Relaxed point defects in KAlAs4 (Pnma)

Each is one defect in a periodic cell, named by the atoms that it adds and removes. Nearby atoms may have rearranged, and its site needn't be the most stable one. Unless it was free, the lattice is the bulk crystal's, which may come from another functional.

One interstitial Al atom (Al13As48K12, charge +2, atomic moments summing to 0.5 μB), relaxed in r2SCAN:
73
Lattice="9.8059 0 0 0 11.351 0 0 0 16.7773" pbc="T T T"
As 9.418 0.975 0.879
As 9.418 4.695 0.881
K 6.385 6.5 0.879
As 9.5 8.513 0.942
K 6.394 10.512 0.872
K 6.59 2.832 1.024
As 3.205 2.834 1.719
As 3.134 6.597 1.745
As 3.146 10.426 1.747
Al 1.697 0.985 2.245
Al 1.696 4.682 2.246
Al 1.777 8.515 2.349
Al 8.168 8.508 3.145
As 5.858 0.94 3.706
As 5.826 4.708 3.715
As 5.729 8.49 3.812
As 4.199 2.822 3.978
As 4.137 6.518 3.982
As 4.175 10.492 3.975
As 9.125 2.837 4.323
As 9.271 6.675 4.501
As 9.247 10.358 4.489
As 1.006 1.05 4.627
As 1.021 4.623 4.626
As 1.139 8.515 4.759
Al 6.617 0.959 6.076
Al 6.615 4.712 6.076
Al 6.603 8.509 6.162
As 8.107 2.838 6.556
As 8.077 6.62 6.629
As 8.071 10.403 6.63
K 1.732 2.835 7.378
K 1.742 6.572 7.391
K 1.736 10.448 7.392
As 4.6 0.943 7.545
As 4.606 4.727 7.553
As 4.561 8.507 7.577
As 5.233 2.829 9.069
As 5.235 6.615 9.079
As 5.233 10.401 9.072
K 8.058 0.948 9.611
K 8.059 4.722 9.609
K 8.059 8.509 9.649
As 1.758 0.938 10.219
As 1.758 4.721 10.217
As 1.758 8.505 10.209
Al 3.257 2.83 10.603
Al 3.254 6.614 10.617
Al 3.254 10.397 10.615
As 9.045 2.837 12.218
As 9.057 6.621 12.246
As 9.054 10.402 12.243
As 0.858 0.932 12.503
As 0.861 4.703 12.501
As 0.873 8.494 12.502
As 5.702 0.927 12.628
As 5.703 4.71 12.628
As 5.696 8.495 12.647
As 4.091 2.837 12.921
As 4.088 6.618 12.936
As 4.088 10.407 12.934
Al 8.128 2.836 14.506
Al 8.099 6.615 14.518
Al 8.095 10.404 14.515
As 6.624 0.956 14.897
As 6.624 4.711 14.899
As 6.618 8.506 14.924
K 3.092 0.957 15.514
K 3.086 4.716 15.514
K 3.053 8.516 15.496
As 0.249 2.834 16.098
As 0.18 6.611 16.171
As 0.178 10.412 16.166

One interstitial Al atom (Al13As48K12, charge -2, atomic moments summing to 0.5 μB), relaxed in r2SCAN:
73
Lattice="9.8059 0 0 0 11.351 0 0 0 16.7773" pbc="T T T"
As 9.444 0.967 0.668
As 9.587 4.734 0.733
As 9.447 8.509 0.663
K 6.694 6.538 1.12
K 6.7 2.862 1.23
K 6.571 10.404 1.208
As 3.071 10.421 1.599
As 3.244 2.812 1.833
As 3.244 6.643 1.789
Al 1.659 8.48 2.126
Al 1.64 0.976 2.159
Al 1.782 4.731 2.267
As 6.143 8.313 3.74
As 5.941 0.998 3.858
As 5.757 4.713 3.868
As 2.834 10.314 4.02
As 4.192 2.787 4.126
As 4.246 6.724 4.062
As 8.946 2.96 4.307
As 8.985 10.446 4.257
As 9.019 6.474 4.363
As 0.797 0.981 4.478
As 0.856 8.539 4.47
As 0.919 4.692 4.578
Al 5.049 10.244 4.887
Al 6.775 8.386 6.129
Al 6.697 1.013 6.176
Al 6.626 4.735 6.213
As 8.183 2.88 6.642
As 8.144 10.398 6.561
As 8.241 6.542 6.691
K 1.999 6.707 7.112
As 4.579 8.963 7.064
K 1.858 2.877 7.173
K 1.64 10.494 7.248
As 4.646 1.012 7.597
As 4.664 4.79 7.744
As 5.211 10.397 8.956
As 5.252 2.863 9.162
As 5.348 6.447 9.375
K 8.032 0.936 9.514
K 8.108 4.689 9.539
K 8.007 8.478 9.522
As 1.776 0.945 10.168
As 1.743 4.733 10.162
As 1.777 8.471 10.165
Al 3.266 10.375 10.536
Al 3.253 2.862 10.61
Al 3.303 6.574 10.623
As 8.955 10.401 12.135
As 8.966 2.831 12.158
As 8.964 6.62 12.156
As 0.784 0.915 12.42
As 0.791 4.708 12.425
As 0.788 8.5 12.414
As 5.675 0.955 12.653
As 5.657 4.743 12.688
As 5.665 8.476 12.671
As 4.061 10.412 12.893
As 4.038 2.852 12.96
As 4.021 6.63 13.01
Al 8.118 2.851 14.489
Al 8.116 6.604 14.485
Al 8.106 10.406 14.467
As 6.636 0.951 14.93
As 6.639 8.51 14.937
As 6.646 4.722 14.984
K 3.162 0.96 15.562
K 3.152 8.523 15.572
K 3.205 4.725 15.666
As 0.333 2.848 15.949
As 0.328 6.618 15.947
As 0.295 10.415 15.95

One interstitial As atom (Al12As49K12, charge +1), loosely relaxed in r2SCAN:
73
Lattice="9.8059 0 0 0 11.351 0 0 0 16.7773" pbc="T T T"
K 5.89 10.409 0.582
K 6.515 2.843 1.004
As 9.287 4.76 0.975
K 6.492 6.617 0.998
As 9.221 0.798 1.109
As 9.234 8.635 1.121
As 3.05 2.846 1.741
As 3.082 6.626 1.749
As 3.004 10.408 1.776
Al 1.6 0.956 2.293
Al 1.602 4.743 2.261
Al 1.619 8.499 2.31
As 8.244 10.386 2.552
As 5.698 0.975 3.672
As 5.701 4.719 3.71
As 5.763 8.513 3.658
As 4.044 2.855 4.012
As 4.112 6.628 4.004
As 4.13 10.415 3.991
As 9.156 2.855 4.349
As 9.126 6.66 4.345
As 1.109 1.07 4.713
As 0.944 4.751 4.653
As 1.099 8.392 4.73
As 9.48 10.417 4.662
Al 6.578 0.994 6.01
Al 6.589 4.732 6.036
Al 6.586 8.484 6.012
As 8.076 2.849 6.54
As 8.068 6.624 6.544
As 8.01 10.417 6.571
K 1.781 2.879 7.335
K 1.789 6.589 7.344
K 1.877 10.411 7.379
As 4.635 0.958 7.575
As 4.633 4.731 7.578
As 4.632 8.517 7.566
As 5.284 2.839 9.092
As 5.281 6.628 9.082
As 5.273 10.407 9.09
K 8.108 4.73 9.491
K 8.097 8.523 9.549
K 8.099 0.95 9.554
As 1.809 4.726 10.115
As 1.79 0.932 10.194
As 1.789 8.526 10.192
Al 3.281 2.831 10.587
Al 3.281 6.627 10.583
Al 3.298 10.405 10.645
As 9.049 2.864 12.14
As 9.037 6.601 12.125
As 9.034 10.411 12.23
As 0.891 4.719 12.382
As 0.845 0.942 12.461
As 0.833 8.482 12.454
As 5.742 0.95 12.63
As 5.663 4.711 12.599
As 5.744 8.473 12.625
As 4.074 2.824 12.918
As 4.078 6.639 12.913
As 4.157 10.405 12.974
Al 8.156 2.946 14.446
Al 8.163 6.508 14.437
Al 8.16 10.404 14.548
As 6.723 1.001 14.884
As 6.574 4.729 14.856
As 6.729 8.449 14.879
K 2.824 1.016 15.468
K 2.837 8.44 15.468
K 3.393 4.724 15.592
As 0.354 5.959 15.815
As 0.325 3.464 15.865
As 0.157 10.395 16.281

One interstitial As atom (Al12As49K12, charge +3), relaxed in r2SCAN:
73
Lattice="9.8059 0 0 0 11.351 0 0 0 16.7773" pbc="T T T"
K 5.887 10.484 0.42
As 9.481 4.742 0.925
As 9.392 0.897 0.963
K 6.572 2.851 0.972
K 6.563 6.633 0.978
As 9.415 8.614 0.998
As 3.157 2.802 1.725
As 3.167 6.607 1.712
As 3.087 10.386 1.774
Al 1.695 0.935 2.314
Al 1.757 4.703 2.325
Al 1.724 8.474 2.327
As 7.861 10.303 2.697
As 5.942 0.807 3.701
As 5.838 4.693 3.669
As 5.998 8.606 3.667
As 4.288 2.758 3.899
As 4.273 6.577 3.878
As 4.251 10.365 3.966
As 9.138 2.838 4.334
As 9.146 6.592 4.334
As 1.021 1.012 4.686
As 0.975 4.699 4.663
As 1.04 8.393 4.691
As 9.352 10.38 4.672
Al 6.597 4.718 6.045
Al 6.635 0.948 6.103
Al 6.635 8.495 6.095
As 8.087 2.844 6.545
As 8.085 6.595 6.536
As 8.062 10.394 6.703
K 1.701 2.863 7.379
K 1.695 6.593 7.385
K 1.811 10.402 7.386
As 4.588 0.96 7.503
As 4.582 4.739 7.496
As 4.585 8.502 7.497
As 5.21 2.851 9.015
As 5.22 6.616 9.018
As 5.211 10.404 9.021
K 8.04 0.975 9.639
K 8.046 4.739 9.593
K 8.044 8.498 9.643
As 1.751 0.961 10.182
As 1.752 4.742 10.184
As 1.752 8.521 10.19
Al 3.249 2.853 10.57
Al 3.254 6.631 10.567
Al 3.245 10.42 10.584
As 9.072 2.878 12.224
As 9.076 6.627 12.245
As 9.073 10.419 12.228
As 0.871 0.952 12.47
As 0.895 4.731 12.477
As 0.879 8.512 12.481
As 5.689 0.966 12.55
As 5.682 4.74 12.609
As 5.676 8.518 12.564
As 4.076 2.865 12.892
As 4.069 6.647 12.891
As 4.093 10.439 12.902
Al 8.102 2.918 14.477
Al 8.076 6.614 14.495
Al 8.09 10.43 14.475
As 6.636 1.01 14.804
As 6.614 8.517 14.825
As 6.568 4.753 14.898
K 2.93 1.006 15.423
K 2.954 8.509 15.424
K 3.043 4.752 15.511
As 0.122 2.841 16.205
As 0.098 6.667 16.208
As 0.149 10.418 16.181

One interstitial As atom (Al12As49K12, charge -1), relaxed in r2SCAN:
73
Lattice="9.8059 0 0 0 11.351 0 0 0 16.7773" pbc="T T T"
As 9.607 8.677 0.562
As 9.529 0.979 0.716
As 9.417 4.873 0.824
K 6.487 6.653 1.069
K 6.67 2.874 1.217
K 6.774 10.401 1.267
As 3.302 10.496 1.723
As 3.131 2.918 1.797
As 3.134 6.657 1.816
Al 1.751 8.647 2.125
Al 1.73 0.966 2.222
Al 1.618 4.807 2.29
As 8.911 7.526 3.124
As 5.706 0.978 3.817
As 5.673 8.472 3.797
As 5.595 4.736 3.872
As 4 2.826 4.097
As 3.982 6.659 4.121
As 4.083 10.447 4.055
As 9.237 2.706 4.338
As 9.154 10.537 4.272
As 0.836 8.612 4.399
As 8.632 5.642 4.534
As 1.06 0.909 4.627
As 1.013 4.569 4.685
Al 6.614 0.919 6.115
Al 6.667 8.456 6.062
Al 6.552 4.675 6.174
As 8.114 10.38 6.514
As 8.116 2.792 6.558
As 8.048 6.548 6.735
K 1.727 6.638 7.167
K 1.798 10.347 7.206
K 1.765 2.78 7.314
As 4.63 0.928 7.643
As 4.66 8.49 7.609
As 4.559 4.687 7.687
As 5.223 2.805 9.198
As 5.217 6.597 9.167
As 5.24 10.379 9.158
K 8.08 0.946 9.472
K 8.049 4.703 9.544
K 8.065 8.514 9.5
As 1.745 0.954 10.188
As 1.741 4.746 10.215
As 1.74 8.53 10.201
Al 3.236 10.418 10.646
Al 3.216 2.846 10.67
Al 3.223 6.643 10.656
As 8.923 10.441 12.119
As 8.953 2.859 12.185
As 8.94 6.643 12.158
As 0.762 0.938 12.444
As 0.767 4.739 12.478
As 0.738 8.532 12.452
As 5.68 0.991 12.706
As 5.67 4.76 12.684
As 5.699 8.547 12.695
As 4.043 2.89 13.001
As 4.064 6.679 12.992
As 4.067 10.454 12.983
Al 8.149 2.875 14.535
Al 8.143 6.663 14.505
Al 8.153 10.485 14.477
As 6.648 4.77 14.94
As 6.646 0.992 14.97
As 6.681 8.574 14.957
K 3.159 4.784 15.649
K 3.155 8.59 15.617
K 3.227 1.054 15.656
As 0.424 10.628 15.803
As 0.341 6.646 15.986
As 0.299 2.94 16.067

One interstitial As atom (Al12As49K12, charge -3), loosely relaxed in r2SCAN:
73
Lattice="9.8059 0 0 0 11.351 0 0 0 16.7773" pbc="T T T"
As 9.531 4.733 0.646
K 6.147 10.451 0.792
As 9.373 0.969 0.874
K 6.677 2.856 1.138
K 6.7 6.601 1.126
As 9.255 8.706 1.185
As 3.197 6.626 1.713
As 3.179 2.832 1.761
As 3.051 10.405 1.803
Al 1.697 4.744 2.195
Al 1.631 0.984 2.293
Al 1.658 8.463 2.311
As 8.253 10.234 2.945
As 5.756 0.943 3.733
As 5.802 4.708 3.724
As 5.84 8.568 3.69
As 4.125 2.865 4.048
As 4.145 6.563 4.007
As 4.145 10.415 4.034
As 9.125 2.805 4.288
As 9.137 6.669 4.257
As 0.851 4.735 4.549
As 1.148 1.239 4.68
As 1.246 8.125 4.688
As 9.661 10.366 4.844
Al 6.64 4.752 6.048
Al 6.65 8.577 6.034
Al 6.627 0.949 6.058
As 8.098 2.853 6.537
As 8.103 6.662 6.508
As 7.997 10.45 6.761
K 1.915 10.418 7.24
K 1.817 2.926 7.271
K 1.821 6.531 7.314
As 4.653 0.973 7.614
As 4.655 4.743 7.595
As 4.654 8.535 7.562
As 5.247 2.878 9.15
As 5.236 6.62 9.111
As 5.239 10.416 9.103
K 8.044 0.969 9.535
K 8.085 4.745 9.451
K 8.046 8.532 9.51
As 1.768 0.947 10.188
As 1.757 4.733 10.175
As 1.76 8.504 10.187
Al 3.248 2.856 10.62
Al 3.257 6.61 10.623
Al 3.25 10.399 10.605
As 8.948 6.622 12.125
As 8.973 2.854 12.157
As 8.985 10.419 12.22
As 0.802 0.957 12.461
As 0.786 4.745 12.45
As 0.78 8.486 12.452
As 5.671 0.939 12.637
As 5.692 8.501 12.649
As 5.687 4.705 12.685
As 4.061 10.398 12.948
As 4.047 2.834 12.964
As 4.065 6.632 12.963
Al 8.182 2.852 14.512
Al 8.219 6.573 14.509
Al 8.157 10.392 14.573
As 6.656 0.96 14.88
As 6.663 4.722 14.941
As 6.672 8.465 14.891
K 3.017 0.922 15.591
K 3.144 4.7 15.624
K 2.987 8.489 15.581
As 0.383 6.512 15.895
As 0.33 2.792 16.003
As 0.202 10.397 16.24

One interstitial As atom (Al12As49K12, charge +2, atomic moments summing to 0.5 μB), relaxed in r2SCAN:
73
Lattice="9.8059 0 0 0 11.351 0 0 0 16.7773" pbc="T T T"
K 5.95 10.466 0.478
As 9.473 4.743 0.874
As 9.35 8.53 0.925
As 9.383 0.857 0.97
K 6.572 2.848 0.999
K 6.577 6.618 0.994
As 3.145 2.812 1.75
As 3.154 6.625 1.72
As 3.082 10.379 1.766
Al 1.694 0.931 2.305
Al 1.731 4.708 2.294
Al 1.655 8.486 2.282
As 7.894 10.295 2.781
As 5.863 0.904 3.671
As 5.798 4.698 3.676
As 6.008 8.658 3.696
As 4.279 6.624 3.878
As 4.156 2.841 3.99
As 4.233 10.408 3.969
As 9.153 2.844 4.326
As 9.129 6.622 4.33
As 0.969 4.724 4.637
As 1.045 1.02 4.689
As 1.05 8.398 4.682
As 9.37 10.389 4.716
Al 6.598 4.732 6.035
Al 6.618 0.956 6.057
Al 6.648 8.513 6.115
As 8.082 2.845 6.528
As 8.091 6.606 6.546
As 8.057 10.421 6.736
K 1.728 2.872 7.349
K 1.716 6.593 7.365
K 1.828 10.403 7.381
As 4.598 0.962 7.512
As 4.597 4.741 7.516
As 4.595 8.504 7.514
As 5.224 2.848 9.035
As 5.234 6.621 9.04
As 5.215 10.408 9.036
K 8.044 0.98 9.623
K 8.058 4.73 9.56
K 8.048 8.508 9.624
As 1.751 0.958 10.179
As 1.757 4.739 10.175
As 1.754 8.519 10.184
Al 3.25 2.849 10.571
Al 3.256 6.629 10.573
Al 3.244 10.416 10.588
As 9.059 2.87 12.226
As 9.047 6.622 12.201
As 9.056 10.421 12.215
As 0.863 0.947 12.467
As 0.874 4.736 12.461
As 0.855 8.502 12.467
As 5.684 0.956 12.56
As 5.686 4.729 12.618
As 5.688 8.51 12.574
As 4.071 2.857 12.896
As 4.075 6.64 12.897
As 4.091 10.426 12.905
Al 8.108 2.892 14.495
Al 8.114 6.598 14.483
Al 8.104 10.421 14.483
As 6.631 0.99 14.813
As 6.634 8.5 14.83
As 6.59 4.745 14.899
K 2.94 0.987 15.445
K 2.97 8.5 15.44
K 3.054 4.73 15.528
As 0.201 6.595 16.101
As 0.131 2.798 16.21
As 0.16 10.392 16.176

K in place of one Al atom (Al11As48K13, charge +2, atomic moments summing to 1.1 μB), relaxed in r2SCAN:
72
Lattice="9.8059 0 0 0 11.351 0 0 0 16.7773" pbc="T T T"
As 9.233 0.959 0.525
As 9.453 4.766 0.728
As 9.394 8.482 0.714
K 6.619 2.902 1.092
K 6.608 6.581 1.055
K 6.626 10.321 1.092
As 3.431 3.493 1.704
As 3.356 6.747 1.789
As 3.479 9.495 1.754
Al 1.541 4.826 2.314
Al 1.418 8.381 2.349
K 1.971 0.808 2.373
As 5.653 0.893 3.667
As 5.898 4.733 3.852
As 5.976 8.398 3.876
As 4.141 2.967 3.999
As 4.219 10.179 4.045
As 4.287 6.616 4.117
As 8.927 2.88 4.277
As 8.918 6.63 4.445
As 8.891 10.43 4.38
As 0.779 4.735 4.657
As 0.741 8.51 4.695
As 0.494 0.976 5.077
Al 6.436 0.914 6.056
Al 6.567 4.771 6.223
Al 6.564 8.414 6.265
As 7.968 2.786 6.544
As 7.922 10.399 6.636
As 8.112 6.586 6.762
K 1.701 6.6 7.331
K 1.702 2.909 7.399
K 1.667 10.332 7.406
As 4.47 0.931 7.57
As 4.545 4.72 7.633
As 4.514 8.473 7.628
As 5.175 2.789 9.098
As 5.183 6.599 9.148
As 5.167 10.405 9.088
K 8.04 0.93 9.556
K 8.019 4.692 9.614
K 8.015 8.511 9.619
As 1.727 0.932 10.218
As 1.734 4.712 10.229
As 1.734 8.495 10.223
Al 3.219 2.818 10.643
Al 3.215 10.396 10.637
Al 3.211 6.605 10.652
As 9 2.818 12.18
As 8.993 6.608 12.169
As 9.005 10.402 12.18
As 0.812 0.917 12.491
As 0.8 4.696 12.492
As 0.8 8.479 12.486
As 5.721 4.7 12.648
As 5.708 0.928 12.658
As 5.717 8.5 12.651
As 4.094 2.837 12.944
As 4.116 6.616 12.939
As 4.095 10.412 12.936
Al 8.109 2.834 14.468
Al 8.128 6.615 14.469
Al 8.112 10.39 14.467
As 6.652 0.933 14.943
As 6.648 4.728 14.927
As 6.644 8.495 14.932
K 3.113 8.495 15.409
K 3.195 0.971 15.523
K 3.146 4.773 15.476
As 0.305 2.846 16.015
As 0.311 6.629 15.98
As 0.306 10.406 16.03

K in place of one Al atom (Al11As48K13, charge +4), relaxed in r2SCAN:
72
Lattice="9.8059 0 0 0 11.351 0 0 0 16.7773" pbc="T T T"
As 9.477 4.777 0.734
As 9.35 8.561 0.7
K 6.495 2.919 1.113
K 6.63 6.599 1.102
K 6.551 10.307 1.125
As 3.232 3.122 1.748
As 3.317 6.927 1.829
As 3.401 9.598 1.787
K 1.174 0.681 2.289
Al 1.615 4.806 2.259
Al 1.342 8.447 2.363
As 5.633 0.869 3.7
As 5.742 4.714 3.801
As 5.917 8.401 3.907
As 4.039 2.868 4.027
As 8.909 3.18 4.073
As 4.17 10.197 4.083
As 4.185 6.654 4.164
As 8.95 6.741 4.4
As 8.707 10.492 4.477
As 0.82 4.874 4.605
As 0.697 8.672 4.708
As 0.087 1.251 5.277
Al 6.363 0.812 6.069
Al 6.558 4.829 6.101
Al 6.519 8.363 6.289
As 8.137 2.585 6.394
As 8.145 6.541 6.707
As 7.859 10.341 6.751
K 1.749 6.627 7.338
K 1.858 2.961 7.363
K 1.664 10.375 7.428
As 4.473 0.9 7.639
As 4.674 4.656 7.674
As 4.514 8.431 7.69
As 5.268 2.733 9.142
As 5.231 10.368 9.111
As 5.262 6.557 9.179
K 8.112 0.883 9.604
K 8.09 4.665 9.606
K 8.076 8.448 9.646
As 1.79 4.683 10.236
As 1.785 0.923 10.256
As 1.831 8.487 10.286
Al 3.286 2.801 10.669
Al 3.276 6.561 10.674
Al 3.292 10.409 10.673
As 9.063 2.785 12.173
As 9.054 6.569 12.191
As 9.059 10.369 12.163
As 0.858 0.883 12.527
As 0.868 4.665 12.504
As 0.851 8.451 12.525
As 5.834 0.945 12.566
As 5.789 4.707 12.668
As 5.777 8.461 12.651
As 4.214 2.798 12.971
As 4.156 6.592 12.959
As 4.25 10.456 12.967
Al 8.187 2.924 14.45
Al 8.143 10.267 14.43
Al 8.181 6.59 14.491
As 6.644 8.437 14.947
As 6.717 0.893 14.991
As 6.66 4.722 14.969
K 3.163 8.503 15.389
K 3.204 0.986 15.606
K 3.247 4.805 15.555
As 0.421 2.982 15.925
As 0.373 10.367 15.921
As 0.333 6.677 16.025
As 8.891 1.027 16.586

K in place of one Al atom (Al11As48K13, charge -2), relaxed in r2SCAN:
72
Lattice="9.8059 0 0 0 11.351 0 0 0 16.7773" pbc="T T T"
As 9.546 4.675 0.798
As 9.561 8.542 0.79
K 6.662 6.618 1.208
K 6.636 2.904 1.265
K 6.687 10.305 1.294
As 3.394 2.875 1.702
As 3.459 10.262 1.678
As 3.147 6.585 1.885
K 1.031 0.855 1.996
Al 1.798 4.602 2.273
Al 1.816 8.575 2.266
As 5.802 0.93 3.86
As 5.818 4.731 3.875
As 5.839 8.472 3.894
As 4.141 2.835 3.988
As 4.16 10.391 3.972
As 4.187 6.616 4.124
As 9.141 6.626 4.333
As 9.182 2.737 4.495
As 9.18 10.506 4.513
As 0.949 4.672 4.622
As 0.954 8.536 4.619
As 1.001 0.928 5.01
Al 6.596 0.931 6.199
Al 6.64 4.742 6.187
Al 6.645 8.466 6.206
As 8.187 6.603 6.618
As 8.056 2.834 6.695
As 8.063 10.382 6.703
K 1.84 6.607 7.172
K 1.773 2.893 7.349
K 1.773 10.324 7.351
As 4.61 0.932 7.734
As 4.65 4.745 7.704
As 4.65 8.471 7.71
As 5.223 2.835 9.254
As 5.251 6.604 9.256
As 5.223 10.378 9.256
K 8.044 0.936 9.52
K 8.067 4.736 9.52
K 8.066 8.483 9.524
As 1.701 4.743 10.128
As 1.7 8.465 10.127
As 1.717 0.932 10.176
Al 3.19 6.603 10.642
Al 3.162 10.363 10.649
Al 3.166 2.849 10.654
As 8.954 2.855 12.108
As 8.958 10.377 12.103
As 8.922 6.617 12.197
As 0.749 0.924 12.43
As 0.768 4.716 12.4
As 0.766 8.482 12.398
As 5.337 0.926 12.451
As 5.519 4.697 12.729
As 5.523 8.492 12.724
As 3.833 2.861 13.019
As 3.904 6.611 13.019
As 3.842 10.368 13.009
Al 8.059 2.851 14.4
Al 8.051 10.376 14.391
Al 8.083 6.612 14.532
As 6.582 0.938 14.667
As 6.587 8.507 14.949
As 6.586 4.713 14.953
K 3.262 0.924 15.734
K 3.155 4.734 15.735
K 3.154 8.47 15.727
As 0.261 2.877 15.889
As 0.252 10.35 15.88
As 0.273 6.603 16.058
As 8.728 0.944 16.65

K in place of one Al atom (Al11As48K13, charge +3, atomic moments summing to 0.5 μB), relaxed in r2SCAN:
72
Lattice="9.8059 0 0 0 11.351 0 0 0 16.7773" pbc="T T T"
As 9.437 0.967 0.698
As 9.465 4.775 0.749
As 9.37 8.49 0.723
K 6.608 2.869 0.989
K 6.579 6.591 0.963
K 6.641 10.356 1.003
As 3.359 3.304 1.688
As 3.485 9.528 1.732
As 3.35 6.865 1.794
Al 1.611 4.833 2.257
Al 1.393 8.458 2.346
K 1.917 0.726 2.927
As 5.714 0.874 3.639
As 5.884 4.733 3.759
As 6.04 8.374 3.841
As 4.158 2.946 3.967
As 4.3 10.147 4.028
As 8.901 3.172 4.086
As 4.292 6.64 4.109
As 8.983 6.744 4.421
As 8.719 10.497 4.469
As 0.835 4.848 4.613
As 0.738 8.682 4.704
As 0.034 1.26 5.32
Al 6.353 0.808 6.047
Al 6.598 4.841 6.097
Al 6.533 8.359 6.263
As 8.1 2.587 6.432
As 8.171 6.558 6.733
As 7.846 10.342 6.748
K 1.738 6.613 7.333
K 1.809 2.966 7.405
K 1.605 10.369 7.447
As 4.421 0.9 7.562
As 4.658 4.658 7.608
As 4.487 8.427 7.611
As 5.159 10.368 9.049
As 5.21 2.728 9.084
As 5.214 6.563 9.127
K 8.04 4.662 9.642
K 8.019 0.878 9.68
K 8.013 8.478 9.677
As 1.732 0.925 10.208
As 1.745 4.694 10.21
As 1.748 8.476 10.207
Al 3.232 2.804 10.638
Al 3.225 6.578 10.631
Al 3.216 10.381 10.625
As 9.036 2.802 12.199
As 9.02 6.585 12.175
As 9.048 10.378 12.201
As 0.849 0.9 12.499
As 0.83 4.681 12.486
As 0.831 8.449 12.479
As 5.708 0.919 12.633
As 5.726 4.684 12.623
As 5.716 8.495 12.621
As 4.099 2.824 12.936
As 4.127 6.602 12.914
As 4.096 10.409 12.92
Al 8.102 2.822 14.465
Al 8.128 6.608 14.461
Al 8.102 10.389 14.459
As 6.635 0.925 14.909
As 6.646 4.72 14.9
As 6.638 8.488 14.9
K 3.072 8.503 15.358
K 3.134 4.763 15.467
K 3.149 0.966 15.577
As 0.261 2.835 16.047
As 0.3 6.639 15.993
As 0.255 10.429 16.058

K in place of one Al atom (Al11As48K13, charge +1, atomic moments summing to 0.5 μB), relaxed in r2SCAN:
72
Lattice="9.8059 0 0 0 11.351 0 0 0 16.7773" pbc="T T T"
As 9.408 4.769 0.757
As 9.417 8.435 0.76
As 9.298 0.927 0.865
K 6.656 2.89 1.115
K 6.573 6.597 1.064
K 6.659 10.311 1.119
As 3.532 3.787 1.746
As 3.383 6.602 1.822
As 3.532 9.458 1.758
K 2.483 0.944 1.951
Al 1.47 4.841 2.36
Al 1.48 8.376 2.366
As 5.65 0.925 3.677
As 5.991 4.75 3.887
As 6.005 8.433 3.881
As 4.19 3.049 4.036
As 4.206 10.192 4.04
As 4.359 6.619 4.14
As 8.921 2.824 4.36
As 8.922 10.434 4.359
As 0.715 0.928 4.548
As 8.9 6.627 4.485
As 0.745 4.713 4.689
As 0.738 8.494 4.694
Al 6.468 0.933 6.077
Al 6.589 4.747 6.276
Al 6.587 8.464 6.272
As 7.98 2.784 6.641
As 7.974 10.432 6.637
As 8.096 6.609 6.809
K 1.614 2.797 7.276
K 1.685 6.603 7.324
K 1.612 10.415 7.272
As 4.454 0.933 7.544
As 4.499 4.723 7.604
As 4.495 8.489 7.599
As 5.136 2.796 9.072
As 5.14 6.606 9.128
As 5.136 10.411 9.067
K 7.988 0.929 9.598
K 7.984 4.683 9.637
K 7.984 8.535 9.635
As 1.691 0.925 10.212
As 1.697 4.702 10.216
As 1.694 8.502 10.214
Al 3.188 2.813 10.604
Al 3.173 6.606 10.632
Al 3.188 10.392 10.601
As 8.984 2.815 12.242
As 8.976 6.606 12.192
As 8.984 10.398 12.245
As 0.797 0.912 12.491
As 0.792 4.698 12.495
As 0.79 8.474 12.493
As 5.714 4.699 12.647
As 5.704 0.913 12.66
As 5.714 8.476 12.651
As 4.09 2.836 12.899
As 4.093 6.609 12.923
As 4.09 10.381 12.897
Al 8.108 2.807 14.549
Al 8.116 6.601 14.496
Al 8.107 10.397 14.551
As 6.629 4.712 14.933
As 6.631 8.487 14.937
As 6.594 0.926 14.962
K 3.032 0.931 15.308
K 3.072 4.727 15.429
K 3.086 8.488 15.445
As 0.305 6.601 15.995
As 0.249 2.773 16.154
As 0.25 10.43 16.155

K in place of one Al atom (Al11As48K13, charge -1, atomic moments summing to 0.5 μB), relaxed in r2SCAN:
72
Lattice="9.8059 0 0 0 11.351 0 0 0 16.7773" pbc="T T T"
As 9.528 4.682 0.792
As 9.54 8.534 0.781
K 6.655 2.889 1.235
K 6.692 6.605 1.181
K 6.691 10.314 1.264
As 3.396 2.938 1.755
As 3.206 6.602 1.839
As 3.43 10.244 1.753
K 0.994 0.889 1.992
Al 1.733 4.654 2.284
Al 1.741 8.545 2.28
As 5.8 0.923 3.861
As 5.812 4.723 3.872
As 5.837 8.458 3.878
As 4.152 2.835 4.059
As 4.181 6.611 4.114
As 4.173 10.379 4.059
As 9.123 6.624 4.341
As 9.198 2.738 4.487
As 9.199 10.509 4.499
As 0.946 4.693 4.643
As 0.943 8.517 4.638
As 1.024 0.929 5.021
Al 6.605 0.927 6.205
Al 6.634 4.729 6.196
Al 6.641 8.473 6.203
As 8.165 6.601 6.614
As 8.069 2.829 6.678
As 8.074 10.38 6.682
K 1.821 6.608 7.222
K 1.763 2.888 7.38
K 1.763 10.324 7.379
As 4.613 0.933 7.725
As 4.64 4.737 7.695
As 4.643 8.476 7.694
As 5.225 2.835 9.245
As 5.249 6.604 9.234
As 5.224 10.375 9.241
K 8.047 0.936 9.53
K 8.07 4.732 9.531
K 8.067 8.486 9.534
As 1.701 4.744 10.14
As 1.696 8.463 10.141
As 1.719 0.929 10.186
Al 3.166 2.849 10.648
Al 3.196 6.604 10.637
Al 3.165 10.359 10.644
As 8.968 2.849 12.118
As 8.971 10.379 12.11
As 8.929 6.618 12.201
As 0.766 0.921 12.445
As 0.774 4.716 12.414
As 0.773 8.481 12.415
As 5.352 0.926 12.454
As 5.538 4.69 12.72
As 5.542 8.495 12.721
As 3.848 2.862 13.006
As 3.929 6.61 13.005
As 3.857 10.366 12.997
Al 8.054 2.846 14.397
Al 8.049 10.375 14.387
Al 8.078 6.612 14.529
As 6.572 0.934 14.664
As 6.586 4.71 14.953
As 6.585 8.508 14.958
K 3.24 0.926 15.676
K 3.144 4.737 15.672
K 3.136 8.476 15.665
As 0.268 2.886 15.886
As 0.264 10.337 15.874
As 0.271 6.6 16.058
As 8.745 0.938 16.611
